Relaxed point defects in AlSiCN (P3m1)

Each is one defect in a periodic cell, named by the atoms that it adds and removes. Nearby atoms may have rearranged, and its site needn't be the most stable one. Unless it was free, the lattice is the bulk crystal's, which may come from another functional.

One interstitial P atom (Al16C16N16PSi16, charge -3), loosely relaxed in r2SCAN:
65
Lattice="7.7269 2.6767 -5.0218 -1.5454 8.03 -5.0218 7.7269 2.6767 5.0218" pbc="T T T"
Si 7.614 9.682 -7.756
Si 4.645 9.812 -7.588
C 6.2 10.696 -7.076
C 7.695 7.991 -7.036
C 4.672 8.061 -7.002
P 9.215 11.265 -6.282
Al 12.271 10.717 -5.052
Al 6.163 5.361 -5.032
Al 9.235 5.42 -4.994
Al 4.702 8.061 -5.041
Al 7.721 8.08 -5.043
Al 10.818 8.072 -5.031
Al 1.544 8.02 -4.696
N -0.156 7.075 -4.529
N 3.248 7.052 -4.516
N 4.66 4.415 -4.376
N 7.711 4.477 -4.364
N 6.215 7.138 -4.382
N 9.258 7.224 -4.391
N 4.666 9.843 -4.373
N 12.308 12.486 -4.361
N 7.634 9.757 -4.216
N 10.887 9.76 -4.202
Al 9.262 10.726 -4.237
Si 3.205 6.987 -2.721
C 1.549 7.648 -2.703
Si 4.66 4.438 -2.576
Si 7.728 4.478 -2.551
Si 10.805 4.88 -2.602
Si 6.152 7.126 -2.583
Si 9.245 7.24 -2.595
Si 12.358 7.21 -2.599
Si 4.61 9.835 -2.565
Si 13.895 9.831 -2.588
Si 1.527 4.457 -2.55
Si 3.07 1.88 -2.41
Si 7.629 9.815 -2.447
Si 10.873 9.801 -2.418
C 9.173 5.52 -2.051
C 3.117 5.28 -2.006
C 6.173 5.352 -2.017
C 12.433 5.496 -2.044
C 4.6 8.021 -2.04
C 7.679 8.038 -1.986
C 10.806 8.03 -1.978
C 13.893 8.073 -2.012
C 9.249 10.729 -2.037
C 1.491 2.7 -1.932
C 4.678 2.681 -1.936
Al 4.674 2.724 0.024
Al 7.826 2.715 -0.045
Al 9.278 5.303 -0.041
Al 12.318 5.283 -0.049
Al 6.187 5.369 -0.026
Al 15.36 5.371 -0.017
Al 7.688 7.982 -0.036
Al 10.836 7.956 -0.022
N 3.085 1.913 0.646
N 4.646 4.517 0.629
N 6.14 7.139 0.632
N 7.717 4.483 0.668
N 9.249 7.138 0.658
N 10.8 4.646 0.865
Si 7.712 4.48 2.476
C 7.665 2.716 3.048

One interstitial P atom (Al16C16N16PSi16, charge -1), loosely relaxed in r2SCAN:
65
Lattice="7.7269 2.6767 -5.0218 -1.5454 8.03 -5.0218 7.7269 2.6767 5.0218" pbc="T T T"
Si 7.663 9.783 -7.747
Si 4.617 9.832 -7.59
C 7.718 8.065 -7.051
C 4.674 8.07 -6.99
P 9.245 11.301 -6.061
Al 6.281 10.725 -5.055
Al 6.154 5.344 -5.041
Al 9.217 5.422 -4.999
Al 4.696 8.055 -5.031
Al 7.72 8.072 -5.031
Al 10.816 8.071 -5.035
Al 12.263 10.704 -5.042
Al 1.538 8.047 -4.852
N -0.114 7.092 -4.513
N 3.191 7.076 -4.515
N 4.644 4.405 -4.387
N 7.699 4.464 -4.389
N 6.206 7.123 -4.381
N 9.263 7.215 -4.391
N 4.674 9.834 -4.396
N 12.305 12.475 -4.374
N 7.618 9.73 -4.172
N 10.902 9.731 -4.175
Al 9.262 10.664 -4.091
Si 10.808 4.603 -2.671
Si 3.142 7.089 -2.723
C 1.542 7.942 -2.662
Si 4.644 4.45 -2.583
Si 1.529 4.473 -2.583
Si 7.714 4.489 -2.598
Si 6.176 7.133 -2.578
Si 9.239 7.199 -2.589
Si 12.379 7.19 -2.606
Si 4.624 9.847 -2.605
Si 13.902 9.841 -2.581
Si 3.075 1.91 -2.372
Si 7.608 9.776 -2.411
Si 10.909 9.767 -2.413
C 7.737 2.691 -2.054
C 9.215 5.446 -2.112
C 12.394 5.441 -2.112
C 3.091 5.362 -2.033
C 6.168 5.361 -2.02
C 4.611 8.036 -2.049
C 7.694 8.008 -1.957
C 10.813 7.992 -1.969
C 13.901 8.074 -2.017
C 9.26 10.712 -1.994
C 1.479 2.73 -1.929
C 4.675 2.715 -1.931
Al 12.28 5.239 -0.078
Al 9.316 5.264 -0.067
Al 4.687 2.736 0.019
Al 6.186 5.372 -0.019
Al 15.363 5.363 -0.011
Al 7.7 7.976 -0.009
Al 10.824 7.95 -0.011
N 3.084 1.917 0.544
N 4.641 4.517 0.622
N 7.73 4.472 0.642
N 6.144 7.145 0.64
N 9.253 7.109 0.64
N 10.794 4.627 0.931
Si 7.713 4.489 2.457
C 7.664 2.72 3.054

One interstitial P atom (Al16C16N16PSi16, charge +1), loosely relaxed in r2SCAN:
65
Lattice="7.7269 2.6767 -5.0218 -1.5454 8.03 -5.0218 7.7269 2.6767 5.0218" pbc="T T T"
Si 7.63 9.758 -7.777
Si 4.575 9.795 -7.622
C 9.219 10.68 -7.553
C 6.118 10.655 -7.125
C 4.643 8.031 -7.016
C 7.716 8.064 -7.029
Al 6.3 10.724 -5.09
Al 3.106 5.344 -5.009
Al 6.175 5.368 -5.025
Al 9.229 5.383 -5.033
Al 1.526 8.013 -4.979
Al 7.742 8.044 -5.006
Al 10.81 8.049 -5.015
Al 4.675 8.056 -5.035
Al 12.335 10.7 -5.039
N -0.098 7.091 -4.53
N 4.649 4.47 -4.372
N 7.719 4.461 -4.38
N 3.131 7.132 -4.436
N 6.199 7.141 -4.376
N 4.702 9.837 -4.394
N 12.292 12.474 -4.404
N 9.282 7.12 -4.327
N 10.838 9.801 -4.308
N 7.716 9.747 -4.244
Al 9.289 10.828 -4.237
Si 10.985 4.541 -2.814
Si 7.666 4.405 -2.6
Si 4.644 4.469 -2.567
Si 3.131 7.129 -2.633
Si 6.186 7.118 -2.577
Si 12.394 7.162 -2.579
Si 4.68 9.822 -2.602
Si 13.904 9.818 -2.563
Si 1.531 4.503 -2.543
Si 9.313 7.12 -2.535
Si 7.684 9.754 -2.471
Si 10.875 9.774 -2.493
Si 3.089 1.923 -2.37
C 12.415 5.377 -2.058
C 1.484 2.728 -1.955
C 9.345 5.174 -1.964
C 3.088 5.374 -2.003
C 6.185 5.354 -2.006
C 7.746 7.948 -1.976
C 4.639 8.037 -2.023
C 10.833 7.993 -1.973
C 13.908 8.044 -1.994
C 9.276 10.722 -2.047
C 4.676 2.722 -1.948
P 10.057 3.492 -1.161
Al 4.741 2.738 -0.023
Al 6.179 5.365 -0.004
Al 12.32 5.358 -0.021
Al 15.373 5.353 -0.025
Al 7.691 7.984 -0.023
Al 9.257 5.397 0.193
N 3.126 1.865 0.487
N 4.638 4.497 0.65
N 7.706 4.473 0.668
N 6.16 7.135 0.654
N 9.255 7.189 0.671
N 10.836 4.701 0.925
Si 7.709 4.462 2.476
C 7.72 2.682 3.035

One interstitial P atom (Al16C16N16PSi16, charge +3), loosely relaxed in r2SCAN:
65
Lattice="7.7269 2.6767 -5.0218 -1.5454 8.03 -5.0218 7.7269 2.6767 5.0218" pbc="T T T"
Si 7.728 9.655 -7.734
Si 4.61 9.797 -7.588
C 4.649 8.04 -7.01
C 7.724 7.998 -7.021
C 9.192 10.752 -7.043
Al 6.135 5.38 -5.05
Al 1.566 8.018 -5.063
Al 3.085 5.352 -5.012
Al 4.634 8.035 -5.012
Al 7.72 7.997 -5.009
Al 10.818 8.026 -5.005
Al 12.366 10.708 -5.005
Al 6.192 10.703 -4.8
Al 9.283 10.7 -4.81
N 4.628 4.474 -4.364
N 7.712 4.47 -4.435
N 0.006 7.115 -4.434
N 6.166 7.138 -4.365
N 9.275 7.105 -4.353
N 4.628 9.808 -4.357
N 10.839 9.802 -4.351
N 12.392 12.505 -4.351
N 3.076 7.146 -4.347
N 7.738 9.733 -4.314
Si 7.588 4.542 -2.714
Si 10.955 4.538 -2.71
Si 1.552 4.457 -2.555
Si 4.613 4.475 -2.569
Si 3.123 7.118 -2.561
Si 6.157 7.151 -2.569
Si 9.273 7.171 -2.568
Si 12.371 7.154 -2.57
Si 4.642 9.809 -2.554
Si 13.898 9.798 -2.57
Si 3.126 1.791 -2.525
Si 7.74 9.779 -2.523
Si 10.836 9.803 -2.547
C 1.556 2.675 -2.022
C 4.67 2.7 -1.99
C 7.811 2.721 -2.021
C 9.275 5.257 -2.018
C 3.068 5.365 -1.983
C 6.149 5.372 -2.005
C 12.389 5.37 -1.998
C 4.614 8.042 -1.983
C 7.722 7.988 -1.989
C 10.815 8.012 -1.988
C 13.892 8.038 -1.991
C 6.188 10.698 -2.024
C 9.285 10.699 -2.019
P 9.274 3.562 -1.363
Al 1.551 2.686 -0.045
Al 4.679 2.707 -0.023
Al 6.158 5.366 0.01
Al 12.387 5.375 0.014
Al 7.723 7.976 -0.023
Al 6.176 10.697 -0.045
Al 9.281 5.346 0.209
N 3.112 1.79 0.59
N 4.631 4.462 0.654
N 7.668 4.497 0.703
N 10.892 4.491 0.706
N 6.177 7.141 0.654
N 9.274 7.146 0.665
Si 7.706 4.474 2.495

One interstitial P atom (Al16C16N16PSi16, charge +5), loosely relaxed in r2SCAN:
65
Lattice="7.7269 2.6767 -5.0218 -1.5454 8.03 -5.0218 7.7269 2.6767 5.0218" pbc="T T T"
Si 4.555 9.811 -7.392
Si 7.814 9.807 -7.399
C 4.633 8.049 -7.039
C 7.742 8.048 -7.038
C 9.285 10.777 -7.037
Al 3.122 5.405 -5.004
Al 6.157 5.379 -5.042
Al 9.283 5.382 -5.024
Al 4.614 8.033 -5.037
Al 7.73 8.032 -5.035
Al 10.785 8.041 -4.992
Al 1.542 8.116 -5.037
Al 9.303 10.775 -5.048
Al 12.283 10.605 -4.893
N -0.193 7.253 -4.456
N 4.564 9.828 -4.466
N 7.785 9.83 -4.463
N 12.568 12.607 -4.466
N 4.661 4.506 -4.356
N 6.179 7.165 -4.37
N 7.723 4.407 -4.306
N 9.225 7.149 -4.322
N 3.068 7.193 -4.341
N 10.763 9.827 -4.337
P 7.731 2.794 -4.018
Si 4.51 9.906 -2.698
Si 7.843 9.904 -2.694
Si 4.634 4.522 -2.558
Si 10.798 4.538 -2.566
Si 6.174 7.158 -2.593
Si 12.345 7.2 -2.565
Si 1.599 4.493 -2.524
Si 3.093 7.183 -2.541
Si 9.279 7.204 -2.521
Si 10.795 9.839 -2.536
Si 13.915 9.843 -2.539
Si 7.727 4.647 -2.39
C 7.73 2.737 -2.24
C 1.558 2.717 -1.985
C 4.627 2.74 -2.009
C 3.11 5.416 -1.968
C 6.158 5.428 -1.967
C 12.338 5.418 -2.019
C 10.809 8.086 -1.977
C 13.907 8.075 -1.998
C 9.286 10.77 -2.001
C 9.28 5.436 -1.947
C 4.682 8.15 -1.935
C 7.666 8.151 -1.926
Al 6.178 9.331 -1.037
Al 4.577 2.748 -0.015
Al 6.161 5.386 0.023
Al 9.333 5.391 0.037
Al 12.38 5.444 -0.035
Al 7.82 7.927 0.131
Al 7.72 2.725 0.435
N 7.743 4.561 0.635
N 3.063 1.831 0.663
N 4.623 4.511 0.66
N 10.887 4.5 0.651
N 6.185 7.194 0.662
N 9.349 7.166 0.701
Si 10.826 4.512 2.452
Si 7.733 4.558 2.467
C 7.723 2.712 2.711

One interstitial P atom (Al16C16N16PSi16, charge -2, atomic moments summing to 0.2 μB), loosely relaxed in r2SCAN:
65
Lattice="7.7269 2.6767 -5.0218 -1.5454 8.03 -5.0218 7.7269 2.6767 5.0218" pbc="T T T"
Si 7.647 9.766 -7.751
Si 4.631 9.827 -7.591
C 4.674 8.068 -6.99
C 7.72 8.055 -7.05
P 9.232 11.295 -6.072
Al 6.284 10.732 -5.057
Al 6.153 5.346 -5.04
Al 9.219 5.427 -4.995
Al 4.695 8.055 -5.031
Al 7.723 8.077 -5.036
Al 10.814 8.075 -5.038
Al 12.265 10.71 -5.044
Al 1.539 8.047 -4.845
N -0.113 7.091 -4.518
N 3.192 7.075 -4.51
N 4.645 4.404 -4.391
N 7.7 4.466 -4.38
N 6.209 7.127 -4.385
N 9.262 7.222 -4.391
N 4.674 9.837 -4.388
N 12.305 12.479 -4.369
N 7.617 9.732 -4.174
N 10.905 9.736 -4.171
Al 9.261 10.67 -4.098
Si 10.812 4.631 -2.678
Si 3.156 7.076 -2.721
C 1.539 7.933 -2.667
Si 1.526 4.466 -2.571
Si 4.645 4.46 -2.588
Si 7.716 4.487 -2.578
Si 6.161 7.124 -2.582
Si 9.249 7.198 -2.592
Si 12.367 7.187 -2.608
Si 4.619 9.843 -2.588
Si 13.905 9.85 -2.586
Si 3.072 1.905 -2.374
Si 7.606 9.781 -2.414
Si 10.905 9.771 -2.404
C 7.738 2.686 -2.053
C 9.218 5.45 -2.115
C 12.395 5.444 -2.109
C 3.088 5.351 -2.031
C 6.169 5.358 -2.018
C 4.609 8.034 -2.046
C 7.691 8.006 -1.964
C 10.811 7.997 -1.971
C 13.898 8.074 -2.019
C 9.254 10.713 -2
C 1.48 2.723 -1.925
C 4.678 2.714 -1.935
Al 12.281 5.235 -0.082
Al 9.316 5.251 -0.076
Al 4.689 2.739 0.016
Al 6.192 5.373 -0.022
Al 15.361 5.363 -0.009
Al 7.701 7.974 -0.014
Al 10.825 7.951 -0.012
N 3.088 1.919 0.54
N 4.642 4.522 0.619
N 6.144 7.146 0.637
N 9.254 7.109 0.645
N 7.728 4.473 0.652
N 10.798 4.629 0.929
Si 7.719 4.486 2.462
C 7.662 2.72 3.057

One interstitial P atom (Al16C16N16PSi16, atomic moments summing to 0.5 μB), loosely relaxed in r2SCAN:
65
Lattice="7.7269 2.6767 -5.0218 -1.5454 8.03 -5.0218 7.7269 2.6767 5.0218" pbc="T T T"
Si 7.656 9.807 -7.71
Si 4.616 9.826 -7.585
C 4.66 8.068 -6.985
C 7.716 8.081 -7.045
P 9.791 11.051 -6.031
Al 12.25 10.723 -5.068
Al 6.157 5.343 -5.042
Al 9.203 5.42 -5.029
Al 4.695 8.054 -5.03
Al 7.719 8.071 -5.03
Al 10.801 8.072 -5.02
Al 1.539 8.047 -4.932
N -0.083 7.124 -4.479
N 3.171 7.089 -4.521
N 4.641 4.413 -4.388
N 7.708 4.47 -4.371
N 6.213 7.117 -4.399
N 9.254 7.187 -4.364
N 4.628 9.838 -4.393
N 12.324 12.492 -4.364
N 10.885 9.737 -4.164
N 7.565 9.751 -4.203
Al 9.165 10.671 -4.091
Si 10.805 4.574 -2.738
Si 3.17 7.099 -2.743
Si 1.521 4.494 -2.574
Si 4.64 4.461 -2.587
Si 7.719 4.475 -2.576
Si 6.206 7.12 -2.601
Si 9.266 7.16 -2.556
Si 12.364 7.18 -2.603
C 1.532 8.032 -2.618
Si 4.619 9.838 -2.603
Si 13.892 9.846 -2.582
Si 3.061 1.917 -2.415
Si 7.588 9.763 -2.421
Si 10.891 9.771 -2.417
C 12.356 5.409 -2.099
C 4.671 8.028 -2.096
C 1.473 2.739 -1.955
C 4.658 2.716 -1.961
C 7.731 2.693 -2.02
C 3.082 5.38 -2.032
C 6.175 5.357 -2.019
C 9.273 5.358 -2.025
C 7.715 7.993 -1.959
C 10.814 7.99 -1.963
C 13.889 8.068 -2.018
C 9.237 10.72 -2.017
Al 12.297 5.262 -0.056
Al 4.663 2.742 -0.01
Al 7.729 2.691 -0.008
Al 6.165 5.39 -0.017
Al 9.262 5.356 0.011
Al 15.376 5.373 -0.001
Al 7.683 8.005 -0.001
Al 10.826 7.961 -0.011
N 3.067 1.902 0.506
N 4.629 4.512 0.622
N 7.708 4.475 0.646
N 6.132 7.164 0.639
N 9.242 7.154 0.652
N 10.751 4.605 0.863
Si 7.698 4.493 2.46
C 7.657 2.72 3.058

One interstitial P atom (Al16C16N16PSi16, charge +2, atomic moments summing to 0.6 μB), loosely relaxed in r2SCAN:
65
Lattice="7.7269 2.6767 -5.0218 -1.5454 8.03 -5.0218 7.7269 2.6767 5.0218" pbc="T T T"
Si 7.655 9.737 -7.761
Si 4.595 9.79 -7.613
C 9.234 10.73 -7.384
C 6.155 10.67 -7.098
C 4.646 8.027 -7.012
C 7.723 8.049 -7.028
Al 9.242 5.379 -5.053
Al 1.548 8.017 -5.05
Al 3.107 5.359 -5.006
Al 6.175 5.373 -5.031
Al 4.661 8.049 -5.022
Al 7.734 8.026 -5.011
Al 10.815 8.042 -5.014
Al 6.237 10.711 -5.028
N -0.042 7.112 -4.497
N 4.65 4.48 -4.371
N 7.725 4.464 -4.392
N 3.103 7.149 -4.401
N 6.191 7.139 -4.373
N 4.673 9.831 -4.381
N 12.334 12.482 -4.39
N 9.281 7.114 -4.334
N 7.695 9.735 -4.264
N 10.834 9.807 -4.333
Al 9.26 10.774 -4.28
Si 10.98 4.544 -2.816
Si 7.65 4.426 -2.624
Si 4.643 4.477 -2.569
Si 3.131 7.13 -2.597
Si 6.182 7.122 -2.575
Si 12.391 7.157 -2.574
Si 4.67 9.815 -2.585
Si 13.907 9.811 -2.565
Si 1.542 4.502 -2.544
Si 9.303 7.139 -2.543
Si 7.677 9.749 -2.484
Si 10.88 9.774 -2.515
Si 3.114 1.895 -2.423
C 9.276 10.714 -2.079
C 1.516 2.715 -1.993
C 4.681 2.718 -1.967
C 9.333 5.199 -1.985
C 3.089 5.372 -1.995
C 6.184 5.356 -2.005
C 12.399 5.365 -2.04
C 4.64 8.036 -2.014
C 7.741 7.958 -1.974
C 10.832 7.999 -1.976
C 13.913 8.039 -1.995
P 9.817 3.559 -1.195
Al 4.725 2.736 -0.032
Al 6.18 5.368 -0.001
Al 12.371 5.382 -0.01
Al 15.407 5.354 -0.023
Al 4.622 8.028 -0.013
Al 7.705 7.99 -0.017
Al 9.272 5.409 0.229
N 3.125 1.84 0.491
N 4.641 4.488 0.653
N 7.708 4.476 0.672
N 6.17 7.141 0.654
N 9.269 7.193 0.673
N 10.883 4.635 0.839
Si 7.714 4.461 2.476
C 7.722 2.679 3.033

One interstitial P atom (Al16C16N16PSi16, charge +4, atomic moments summing to 0.6 μB), loosely relaxed in r2SCAN:
65
Lattice="7.7269 2.6767 -5.0218 -1.5454 8.03 -5.0218 7.7269 2.6767 5.0218" pbc="T T T"
Si 7.728 9.637 -7.739
Si 4.589 9.783 -7.586
C 4.654 8.035 -7.005
C 7.724 7.996 -7.015
C 9.172 10.763 -7.023
Al 6.132 5.381 -5.058
Al 1.563 8.019 -5.067
Al 3.087 5.359 -5.009
Al 4.629 8.03 -5.009
Al 7.718 8 -5.005
Al 10.828 8.015 -5.001
Al 12.381 10.705 -5
Al 6.163 10.684 -4.76
Al 9.315 10.682 -4.774
N 4.626 4.474 -4.365
N 7.709 4.471 -4.437
N 0.001 7.121 -4.432
N 6.165 7.14 -4.365
N 4.608 9.799 -4.354
N 9.275 7.101 -4.342
N 3.066 7.152 -4.333
N 7.74 9.763 -4.337
N 10.86 9.79 -4.347
N 12.396 12.507 -4.342
Si 10.97 4.548 -2.716
Si 7.568 4.552 -2.723
Si 4.609 4.476 -2.572
Si 3.141 7.108 -2.554
Si 6.155 7.153 -2.572
Si 9.276 7.194 -2.564
Si 12.376 7.153 -2.571
Si 13.901 9.795 -2.572
Si 1.554 4.464 -2.549
Si 4.636 9.804 -2.549
Si 7.74 9.785 -2.528
Si 10.844 9.799 -2.541
C 1.557 2.677 -2.034
C 4.66 2.699 -2.001
C 7.823 2.73 -2.008
C 9.274 5.241 -2.006
C 3.069 5.364 -1.975
C 6.144 5.374 -2.003
C 12.39 5.372 -1.993
C 4.615 8.043 -1.975
C 7.72 7.997 -2
C 10.821 8.011 -1.983
C 13.902 8.033 -2.004
C 6.186 10.696 -2.035
C 9.287 10.697 -2.027
P 9.267 3.569 -1.447
Al 1.547 2.687 -0.051
Al 6.173 10.7 -0.052
Al 4.671 2.705 -0.031
Al 6.164 5.363 0.01
Al 12.384 5.375 0.017
Al 7.719 7.985 -0.03
Al 9.283 5.382 0.255
N 3.105 1.791 0.591
N 4.64 4.454 0.654
N 7.698 4.479 0.68
N 10.868 4.475 0.684
N 6.188 7.137 0.654
N 9.271 7.169 0.667
Si 7.711 4.47 2.491
Si 10.848 4.463 2.494
